Relaxed structures from a DFT study of these cases:
- MoCl5 adsorbed on a full inhibitor layer of acetic acid (bound by AcOH + OH* → C2H3O2* + H2O; 4.5 per nm²) on hydroxylated monoclinic ZrO2(-111), with 4.5 bridging OH per nm²
- the reaction [C2H3O2]* + MoCl5 → Cl* + [C2H3O2]MoCl4* at a full inhibitor layer of acetic acid (bound by AcOH + OH* → C2H3O2* + H2O; 4.5 per nm²) on hydroxylated monoclinic ZrO2(-111), with 4.5 bridging OH per nm²
- the reaction MoCl5 → MoCl4* + Cl* at a full inhibitor layer of acetic acid (bound by AcOH + OH* → C2H3O2* + H2O; 4.5 per nm²) on hydroxylated monoclinic ZrO2(-111), with 4.5 bridging OH per nm²
- MoCl5 adsorbed on a full inhibitor layer of acetic acid (bound by AcOH + OH* → C2H3O2* + H2O; 4.5 per nm²), less one molecule per cell, on hydroxylated monoclinic ZrO2(-111), with 4.5 bridging OH per nm²
- the reaction [C2H3O2]* + MoCl5 → Cl* + [C2H3O2]MoCl4* at a full inhibitor layer of acetic acid (bound by AcOH + OH* → C2H3O2* + H2O; 4.5 per nm²), less one molecule per cell, on hydroxylated monoclinic ZrO2(-111), with 4.5 bridging OH per nm²
- the reaction O-H* + MoCl5 → O-MoCl4* + HCl at a full inhibitor layer of acetic acid (bound by AcOH + OH* → C2H3O2* + H2O; 4.5 per nm²), less one molecule per cell, on hydroxylated monoclinic ZrO2(-111), with 4.5 bridging OH per nm²
- the reaction MoCl5 → MoCl4* + Cl* at a full inhibitor layer of acetic acid (bound by AcOH + OH* → C2H3O2* + H2O; 4.5 per nm²), less one molecule per cell, on hydroxylated monoclinic ZrO2(-111), with 4.5 bridging OH per nm²

They can include metastable forms and reference structures, such as a clean host or a free molecule. Learned potentials proposed many of the starting structures, and made any amorphous part.

A slab (C10H22O83Zr36), relaxed in r2SCAN+rVV10 with the first 45 atoms held:
151
Lattice="11.9703 0 0 -4.9808 11.1149 0 0 0 27.5" pbc="T T F"
H 0.136 2.003 6.001
H 6.455 5.707 6.001
H 0.808 9.414 6
H 7.439 2.711 6.131
H 1.79 6.416 6.131
H -3.862 10.115 6.135
O -0.314 2.757 6.399
O 6.005 6.461 6.4
O 0.357 10.167 6.4
O 7.946 3.331 6.665
O 2.297 7.037 6.664
O -3.355 10.739 6.665
O 10.665 0.424 7.316
O 5.014 4.129 7.315
O -0.636 7.834 7.316
O 4.149 0.677 7.63
O 8.146 0.699 7.563
Zr 9.684 2.355 7.648
O -1.501 4.382 7.631
O 2.496 4.404 7.561
Zr 4.033 6.059 7.648
O -3.155 8.109 7.562
O 4.819 8.087 7.63
Zr -1.617 9.764 7.647
Zr 3.741 2.632 8.046
Zr -1.91 6.337 8.046
Zr 4.411 10.042 8.046
Zr 6.226 0.108 8.101
Zr 0.575 3.813 8.1
Zr 6.894 7.518 8.101
O 1.751 2.014 8.175
O 8.07 5.719 8.178
O 2.42 9.424 8.178
Zr 0.501 0.4 8.405
Zr 6.821 4.106 8.405
Zr 1.17 7.811 8.405
O 5.89 2.14 8.743
O 0.24 5.845 8.743
O 6.559 9.55 8.743
O -0.659 2.231 9.026
O 5.661 5.936 9.027
O 0.01 9.641 9.027
O 8.57 3.07 9.241
O 2.919 6.775 9.241
O -2.731 10.48 9.241
O 3.801 3 9.987
O -1.845 6.724 9.98
O 4.459 10.426 9.987
O 6.685 0.186 10.328
O 1.028 3.896 10.312
O 7.34 7.599 10.31
O 0.242 0.322 10.537
O 6.566 4.014 10.544
O 0.917 7.725 10.546
Zr 5.559 2.03 10.853
Zr -0.088 5.742 10.858
Zr 6.202 9.455 10.872
O -1.404 4.176 11.041
O 4.256 0.46 11.058
O 4.912 7.871 11.059
Zr -0.277 2.335 11.157
Zr 6.054 6.04 11.157
Zr 0.408 9.74 11.168
Zr -2.677 10.948 11.244
Zr 8.622 3.555 11.256
Zr 2.969 7.234 11.276
O 9.741 1.746 11.418
O 4.093 5.43 11.397
O -1.546 9.141 11.419
Zr 8.451 0.152 11.606
Zr 2.78 3.881 11.571
Zr -2.879 7.572 11.554
O 1.81 1.86 11.851
O 8.126 5.575 11.861
O 2.478 9.255 11.895
O 7.307 1.995 12.114
O 1.641 5.69 12.114
O -3.992 9.41 12.062
O 4.552 2.92 12.448
O -1.118 6.629 12.436
O 5.203 10.35 12.447
O -0.194 2.818 13.18
O 6.108 6.456 13.168
O 0.475 10.192 13.204
O -2.336 11.039 13.445
O 8.945 3.671 13.467
O 3.3 7.3 13.47
O 8.075 0.032 13.712
O 2.456 3.756 13.654
O -3.19 7.491 13.653
Zr 1.537 1.756 13.943
Zr 7.825 5.482 14.017
Zr 2.24 9.111 14.013
O 0.248 0.209 14.178
Zr 7.713 2.052 14.301
O 6.562 3.872 14.325
O 0.879 7.594 14.259
Zr -3.633 9.469 14.294
Zr 4.555 3.299 14.399
Zr 2.057 5.718 14.428
Zr -1.114 7.046 14.378
O 6.417 8.851 14.498
Zr 5.231 10.732 14.48
O 5.77 1.466 14.717
Zr -1.313 3.644 14.72
O 0.07 5.225 14.694
Zr -0.635 11.008 14.705
O 9.758 1.626 14.792
Zr 5.046 7.302 14.756
O 4.136 5.261 14.895
O -1.591 9.056 14.984
O 3.276 1.734 15.107
O -2.36 5.501 15.089
O 3.979 9.15 15.096
O 0.589 2.694 15.732
O 6.824 6.385 15.673
O 1.202 9.964 15.776
O 2.445 6.942 16.249
O 7.96 2.658 16.431
O 1.997 4.305 16.397
O -3.87 9.947 16.413
H 6.686 5.923 16.503
C 1.36 3.27 16.616
O 5.982 10.685 16.597
O 10.049 3.356 16.829
O 4.548 7.114 16.945
C 0.79 10.363 16.921
O -0.317 10.946 16.98
C 7.08 10.314 17.079
C 8.964 2.827 17.186
C 3.326 6.921 17.164
H 2.039 1.644 17.756
H 2.648 9.851 17.833
C 1.458 2.556 17.926
C 1.635 10.124 18.126
H 0.46 2.263 18.251
H 9.17 1.28 18.583
C 8.862 2.331 18.6
C 2.885 6.634 18.569
C 7.202 10.251 18.577
H 1.956 3.167 18.675
H 3.063 5.571 18.744
H 1.82 6.821 18.688
H 1.193 9.31 18.704
H 1.635 11.013 18.755
H 6.828 9.272 18.89
H -3.73 10.336 18.889
H 7.837 2.381 18.959
H 6.583 11.012 19.049
H 9.535 2.877 19.257
H 3.473 7.203 19.287

A slab (C10Cl5H22MoO83Zr36, net moment 1 μB), relaxed in r2SCAN+rVV10 with the first 45 atoms held:
157
Lattice="11.9703 0 0 -4.9808 11.1149 0 0 0 27.5" pbc="T T F"
H 0.136 2.003 6.001
H 6.455 5.707 6.001
H 0.808 9.414 6
H 7.439 2.711 6.131
H 1.79 6.416 6.131
H -3.862 10.115 6.135
O -0.314 2.757 6.399
O 6.005 6.461 6.4
O 0.357 10.167 6.4
O 7.946 3.331 6.665
O 2.297 7.037 6.664
O -3.355 10.739 6.665
O 10.665 0.424 7.316
O 5.014 4.129 7.315
O -0.636 7.834 7.316
O 4.149 0.677 7.63
O 8.146 0.699 7.563
Zr 9.684 2.355 7.648
O -1.501 4.382 7.631
O 2.496 4.404 7.561
Zr 4.033 6.059 7.648
O -3.155 8.109 7.562
O 4.819 8.087 7.63
Zr -1.617 9.764 7.647
Zr 3.741 2.632 8.046
Zr -1.91 6.337 8.046
Zr 4.411 10.042 8.046
Zr 6.226 0.108 8.101
Zr 0.575 3.813 8.1
Zr 6.894 7.518 8.101
O 1.751 2.014 8.175
O 8.07 5.719 8.178
O 2.42 9.424 8.178
Zr 0.501 0.4 8.405
Zr 6.821 4.106 8.405
Zr 1.17 7.811 8.405
O 5.89 2.14 8.743
O 0.24 5.845 8.743
O 6.559 9.55 8.743
O -0.659 2.231 9.026
O 5.661 5.936 9.027
O 0.01 9.641 9.027
O 8.57 3.07 9.241
O 2.919 6.775 9.241
O -2.731 10.48 9.241
O 3.808 3.004 9.988
O -1.846 6.726 9.979
O 4.461 10.434 9.987
O 6.686 0.19 10.33
O 1.032 3.899 10.312
O 7.338 7.601 10.305
O 0.241 0.322 10.537
O 6.563 4.013 10.545
O 0.919 7.725 10.547
Zr 5.559 2.031 10.864
Zr -0.092 5.742 10.854
Zr 6.2 9.458 10.874
O 4.254 0.46 11.049
O -1.404 4.178 11.036
O 4.904 7.874 11.038
Zr 6.053 6.042 11.147
Zr -0.275 2.336 11.158
Zr 0.407 9.747 11.168
Zr -2.679 10.947 11.244
Zr 8.621 3.555 11.255
Zr 2.97 7.241 11.271
O 9.745 1.747 11.421
O 4.093 5.433 11.409
O -1.545 9.141 11.42
Zr 8.456 0.154 11.611
Zr 2.789 3.871 11.568
Zr -2.882 7.576 11.553
O 1.812 1.858 11.845
O 8.12 5.58 11.853
O 2.476 9.261 11.891
O 7.312 1.993 12.115
O 1.639 5.688 12.12
O -3.992 9.408 12.06
O -1.115 6.633 12.432
O 4.542 2.901 12.466
O 5.199 10.338 12.456
O 6.115 6.526 13.146
O -0.185 2.825 13.176
O 0.479 10.214 13.204
O -2.329 11.038 13.447
O 8.957 3.676 13.453
O 3.283 7.312 13.471
O 2.46 3.755 13.647
O 8.082 0.041 13.722
O -3.19 7.494 13.653
Zr 1.539 1.75 13.94
Zr 7.834 5.486 14.009
Zr 2.237 9.131 14.007
O 0.242 0.207 14.14
O 6.543 3.884 14.219
Zr 7.713 2.071 14.301
O 0.883 7.605 14.274
Zr -3.625 9.476 14.302
Zr 4.556 3.319 14.43
Zr 2.047 5.71 14.36
Zr -1.117 7.052 14.371
O 6.433 8.847 14.532
Zr 5.236 10.732 14.498
Zr -1.316 3.637 14.717
O 0.07 5.233 14.698
Zr 5.064 7.29 14.731
Zr -0.628 11.02 14.717
O 5.782 1.488 14.755
O 9.758 1.633 14.807
O 4.128 5.318 14.854
O -1.579 9.055 14.979
O 3.279 1.736 15.099
O -2.359 5.505 15.077
O 3.983 9.126 15.086
O 0.591 2.666 15.731
O 6.779 6.287 15.656
O 1.222 9.971 15.784
O 8.003 2.903 16.326
O 1.994 4.304 16.311
O 2.453 6.87 16.349
H 6.563 5.693 16.389
O -3.829 10.011 16.391
C 1.371 3.271 16.587
O 6.023 10.736 16.573
O 10.107 3.442 16.847
C 0.797 10.372 16.928
O -0.328 10.921 16.972
C 7.127 10.393 17.066
C 8.937 3.093 17.167
H 0.137 7.589 17.281
H 0.049 5.83 17.469
C 2.012 6.599 17.47
Cl 5.046 4.288 17.639
Cl 5.048 7.773 17.554
H 2.15 1.745 17.781
C 0.562 6.734 17.812
C 1.514 2.626 17.922
H 2.537 9.604 17.913
C 1.657 10.207 18.133
H 0.54 2.286 18.273
O 2.769 6.174 18.434
H 6.954 0.087 18.457
C 8.631 2.873 18.616
H 1.995 3.292 18.634
C 7.277 10.387 18.558
H 7.57 3.022 18.811
H -3.681 10.669 18.843
H 8.892 1.837 18.854
H 0.412 6.833 18.885
H 7.107 9.363 18.899
H 1.078 9.779 18.952
H 6.537 11.029 19.029
H 9.238 3.522 19.242
Mo 4.581 6.059 19.177
Cl 6.782 6.061 19.749
Cl 3.916 4.487 20.711
Cl 4.063 7.761 20.653

A slab (C10Cl5H22MoO83Zr36, net moment 1 μB), relaxed in r2SCAN+rVV10 with the first 45 atoms held:
157
Lattice="11.9703 0 0 -4.9808 11.1149 0 0 0 27.5" pbc="T T F"
H 0.136 2.003 6.001
H 6.455 5.707 6.001
H 0.808 9.414 6
H 7.439 2.711 6.131
H 1.79 6.416 6.131
H -3.862 10.115 6.135
O -0.314 2.757 6.399
O 6.005 6.461 6.4
O 0.357 10.167 6.4
O 7.946 3.331 6.665
O 2.297 7.037 6.664
O -3.355 10.739 6.665
O 10.665 0.424 7.316
O 5.014 4.129 7.315
O -0.636 7.834 7.316
O 4.149 0.677 7.63
O 8.146 0.699 7.563
Zr 9.684 2.355 7.648
O -1.501 4.382 7.631
O 2.496 4.404 7.561
Zr 4.033 6.059 7.648
O -3.155 8.109 7.562
O 4.819 8.087 7.63
Zr -1.617 9.764 7.647
Zr 3.741 2.632 8.046
Zr -1.91 6.337 8.046
Zr 4.411 10.042 8.046
Zr 6.226 0.108 8.101
Zr 0.575 3.813 8.1
Zr 6.894 7.518 8.101
O 1.751 2.014 8.175
O 8.07 5.719 8.178
O 2.42 9.424 8.178
Zr 0.501 0.4 8.405
Zr 6.821 4.106 8.405
Zr 1.17 7.811 8.405
O 5.89 2.14 8.743
O 0.24 5.845 8.743
O 6.559 9.55 8.743
O -0.659 2.231 9.026
O 5.661 5.936 9.027
O 0.01 9.641 9.027
O 8.57 3.07 9.241
O 2.919 6.775 9.241
O -2.731 10.48 9.241
O 3.808 3.004 9.988
O -1.846 6.726 9.979
O 4.461 10.433 9.987
O 6.686 0.189 10.33
O 1.031 3.899 10.312
O 7.338 7.6 10.305
O 0.241 0.322 10.537
O 6.563 4.014 10.544
O 0.918 7.725 10.547
Zr 5.56 2.03 10.862
Zr -0.092 5.742 10.854
Zr 6.2 9.458 10.874
O 4.254 0.46 11.049
O -1.404 4.177 11.036
O 4.904 7.874 11.039
Zr 6.052 6.042 11.147
Zr -0.275 2.336 11.158
Zr 0.407 9.747 11.168
Zr -2.679 10.947 11.245
Zr 8.621 3.556 11.255
Zr 2.97 7.241 11.271
O 9.744 1.747 11.42
O 4.093 5.433 11.409
O -1.545 9.142 11.419
Zr 8.456 0.154 11.611
Zr 2.789 3.871 11.567
Zr -2.882 7.577 11.553
O 1.812 1.859 11.846
O 8.119 5.58 11.854
O 2.476 9.26 11.892
O 7.312 1.993 12.114
O 1.639 5.688 12.119
O -3.993 9.408 12.06
O -1.116 6.634 12.431
O 4.544 2.902 12.463
O 5.199 10.338 12.455
O 6.114 6.524 13.149
O -0.185 2.824 13.176
O 0.479 10.213 13.204
O -2.33 11.038 13.447
O 8.956 3.677 13.454
O 3.284 7.311 13.472
O 2.461 3.754 13.646
O 8.082 0.041 13.721
O -3.19 7.495 13.654
Zr 1.539 1.751 13.941
Zr 7.833 5.487 14.009
Zr 2.237 9.13 14.009
O 0.242 0.208 14.138
O 6.546 3.883 14.226
Zr 7.713 2.07 14.3
O 0.881 7.605 14.27
Zr -3.627 9.475 14.302
Zr 4.557 3.315 14.425
Zr 2.048 5.71 14.36
Zr -1.117 7.052 14.371
O 6.432 8.847 14.534
Zr 5.236 10.733 14.498
Zr -1.316 3.638 14.716
O 0.069 5.234 14.691
Zr 5.062 7.289 14.734
Zr -0.63 11.017 14.717
O 5.782 1.486 14.751
O 9.757 1.634 14.806
O 4.132 5.312 14.856
O -1.579 9.055 14.981
O 3.28 1.735 15.099
O -2.36 5.506 15.078
O 3.984 9.128 15.084
O 0.594 2.674 15.731
O 6.78 6.289 15.66
O 1.219 9.97 15.784
O 7.992 2.882 16.342
O 1.988 4.321 16.311
O 2.479 6.889 16.325
H 6.57 5.701 16.4
O -3.827 10.017 16.389
C 1.365 3.288 16.589
O 6.026 10.743 16.572
O 10.097 3.445 16.839
C 0.815 10.41 16.923
O -0.316 10.945 16.973
C 7.13 10.401 17.065
C 8.929 3.1 17.172
H 0.157 7.66 17.189
H 0.039 5.906 17.42
C 2.013 6.651 17.445
Cl 5.06 7.796 17.555
Cl 5.022 4.334 17.694
H 2.138 1.776 17.806
C 0.557 6.812 17.751
C 1.497 2.655 17.931
H 2.482 9.556 17.963
C 1.717 10.319 18.104
H 7.201 0.171 18.196
H 0.52 2.314 18.274
O 2.744 6.244 18.432
C 8.632 2.924 18.63
H 1.966 3.33 18.643
C 7.283 10.398 18.557
H 7.564 3.013 18.821
H 0.385 6.941 18.817
H -3.677 10.686 18.84
H 8.966 1.924 18.921
H 7.12 9.372 18.899
H 1.145 10.159 19.016
H 6.538 11.034 19.029
H 9.193 3.643 19.223
Mo 4.555 6.12 19.201
Cl 6.741 6.109 19.822
Cl 4.018 7.857 20.63
Cl 3.837 4.586 20.749
